Relaxed structures from a DFT study of the gas-phase ligand exchange NbF5 + SiH2Cl2 → NbClF4 + SiH2ClF

They can include metastable forms and fragments. Learned potentials proposed many of the starting structures.

The products' complex (2 Cl, 5 F, 2 H, 1 Nb and 1 Si atoms, singlet), relaxed in ωB97X-D3(BJ):
11
pbc="F F F"
Nb -0.658 1.138 -1
F -0.822 2.609 -2.057
F -2.374 0.455 -1.117
F -0.467 -0.764 0.36
F -0.115 -0.152 -2.221
F -1.097 1.818 0.672
Cl 1.593 1.349 -0.38
Si 0.815 -1.357 1.203
H 1.848 -1.711 0.224
H 1.167 -0.355 2.214
Cl 0.109 -3.029 2.101
